Relaxed structures: Sr4MoAlO8

One point defect at a time was put into Sr4MoAlO8: O vacancy (next to 1 Mo); Al interstitial. The perfect cell has 28 atoms. Its lattice was held, and the atoms relaxed.

Sr4MoAlO8 (Cmmm), spin-polarized, relaxed in r2SCAN:
{"group": "Cmmm", "cell": {"a": 5.405, "b": 12.65, "c": 5.459}, "sites": [["Al", "2a", 0, 0, 0], ["Mo", "2c", 0, 0.5, 0.5], ["O", "4i", 0, 0.1546, 0], ["O", "4j", 0, 0.3402, 0.5], ["O", "8o", 0.2494, 0, 0.246], ["Sr", "4i", 0, 0.3506, 0], ["Sr", "4j", 0, 0.1448, 0.5]]}

Sr4MoAlO8 (Cmmm), spin-polarized, relaxed in PBEsol:
{"group": "Cmmm", "cell": {"a": 5.424, "b": 12.497, "c": 5.43}, "sites": [["Al", "2a", 0, 0, 0], ["Mo", "2c", 0, 0.5, 0.5], ["O", "4i", 0, 0.156, 0], ["O", "4j", 0, 0.3405, 0.5], ["O", "8o", 0.2473, 0, 0.2471], ["Sr", "4i", 0, 0.3517, 0], ["Sr", "4j", 0, 0.1439, 0.5]]}

A neutral O vacancy (next to 1 Mo) in Sr4MoAlO8 (Cmmm), 28-atom cell, spin-polarized, relaxed in r2SCAN:
27
Lattice="-2.7024 -6.3249 0 -5.4048 0 -5.4592 5.4048 0 -5.4592" pbc="T T T"
O 1.307 -0.018 -9.583
Sr -2.666 -4.501 -8.189
O 0.028 -4.252 -8.189
O -2.692 -2.016 -8.189
Sr -0.083 -1.809 -8.189
O -6.75 -6.321 -6.806
O -4.064 -6.294 -6.799
O 1.307 -0.018 -6.795
Sr 0 -4.435 -5.513
O 2.699 -4.346 -5.492
O 0.002 -1.974 -5.471
Sr -2.703 -1.867 -5.524
Al -5.405 -0.01 -5.461
Al 0 -0.01 -5.457
Sr -5.405 -4.435 -5.405
O -2.706 -4.346 -5.427
O -5.403 -1.974 -5.447
Sr 2.702 -1.867 -5.394
O -1.345 -6.321 -4.113
O 1.341 -6.294 -4.12
O -1.307 -0.056 -4.115
Mo 0.003 -6.268 -2.73
Sr -2.742 -4.576 -2.73
O -0.025 -4.273 -2.73
Sr 0.087 -1.827 -2.73
Mo -2.708 -0.036 -2.73
O -1.307 -0.056 -1.344

A neutral O vacancy (next to 1 Mo) in Sr4MoAlO8 (Cmmm), 28-atom cell, spin-polarized, relaxed in PBEsol:
27
Lattice="-2.7119 -6.2486 0 -5.4239 0 -5.4298 5.4239 0 -5.4298" pbc="T T T"
Sr -2.682 -4.456 -8.145
O 0.022 -4.206 -8.145
O -2.704 -1.996 -8.145
Sr -0.078 -1.78 -8.145
Mo 2.708 -0.001 -8.145
O -4.054 -6.221 -6.768
O 1.327 -0.025 -6.763
Sr 0 -4.387 -5.458
O 2.708 -4.285 -5.46
Sr -2.712 -1.836 -5.503
Sr -5.424 -4.387 -5.402
O -2.716 -4.285 -5.399
O -5.422 -1.963 -5.419
O 0.001 -1.963 -5.44
Sr 2.712 -1.836 -5.357
Al -5.424 -0.011 -5.431
Al 0 -0.011 -5.429
O -1.372 -6.244 -4.086
O 1.37 -6.221 -4.091
O -1.326 -0.057 -4.089
O -4.096 -0.025 -4.097
Mo 0.003 -6.199 -2.715
Sr -2.743 -4.525 -2.715
O -0.025 -4.22 -2.715
Sr 0.081 -1.795 -2.715
O -1.372 -6.244 -1.344
O -1.326 -0.057 -1.34

A neutral Al interstitial in Sr4MoAlO8 (Cmmm), 28-atom cell, spin-polarized, relaxed in r2SCAN:
29
Lattice="-2.7024 -6.3249 0 -5.4048 0 -5.4592 5.4048 0 -5.4592" pbc="T T T"
Sr -2.67 -4.472 -8.254
O -0.11 -4.262 -8.297
O -2.698 -1.978 -8.297
Sr -0.13 -1.781 -8.162
Mo 2.658 -0.067 -8.198
O -4.046 -6.302 -6.824
O -1.465 -6.257 -6.832
O 1.355 -6.158 -6.807
O 2.987 -3.99 -5.711
O -5.753 -2.08 -5.744
Sr -0.045 -4.423 -5.611
Sr -2.673 -1.857 -5.609
Al -2.754 -6.218 -5.548
O -2.838 -4.267 -5.521
O 0.018 -1.99 -5.523
Sr -5.341 -4.727 -5.3
Sr 2.464 -1.533 -5.308
O -1.452 -6.1 -4.203
O 1.388 -6.077 -4.218
O -4.173 -0.281 -4.22
O -1.341 -0.107 -4.203
Sr 0.16 -1.644 -3.021
Sr -2.948 -4.599 -2.939
Mo -0.051 -6.181 -2.731
O -0.318 -4.027 -2.388
O -2.439 -2.186 -2.439
Al -1.383 -3.078 -1.322
O 1.242 -0.076 -1.35
Al -0.07 -0.175 -0.087

A neutral Al interstitial in Sr4MoAlO8 (Cmmm), 28-atom cell, spin-polarized, relaxed in PBEsol:
29
Lattice="-2.7119 -6.2486 0 -5.4239 0 -5.4298 5.4239 0 -5.4298" pbc="T T T"
O -0.107 -4.207 -8.258
O -2.703 -1.96 -8.259
Sr -2.666 -4.422 -8.202
Sr -0.14 -1.752 -8.155
Mo 2.668 -0.065 -8.155
O -4.06 -6.236 -6.799
O -1.463 -6.176 -6.802
O 1.355 -6.069 -6.783
O 3.003 -4.034 -5.662
O -5.792 -2.055 -5.683
Sr -0.074 -4.363 -5.588
Sr -2.699 -1.822 -5.589
Al -2.761 -6.184 -5.521
O -2.852 -4.21 -5.49
O 0.035 -1.961 -5.494
Sr -5.323 -4.668 -5.272
Sr 2.482 -1.512 -5.275
O -1.455 -6.025 -4.176
O 1.381 -5.966 -4.191
O -4.182 -0.257 -4.191
O -1.35 -0.13 -4.175
Sr 0.163 -1.628 -2.979
Sr -2.964 -4.541 -2.944
Mo -0.051 -6.105 -2.723
O -0.323 -3.989 -2.382
O -2.466 -2.167 -2.403
O 1.258 -0.091 -1.355
Al -1.396 -3.066 -1.295
Al -0.059 -0.063 -0.087
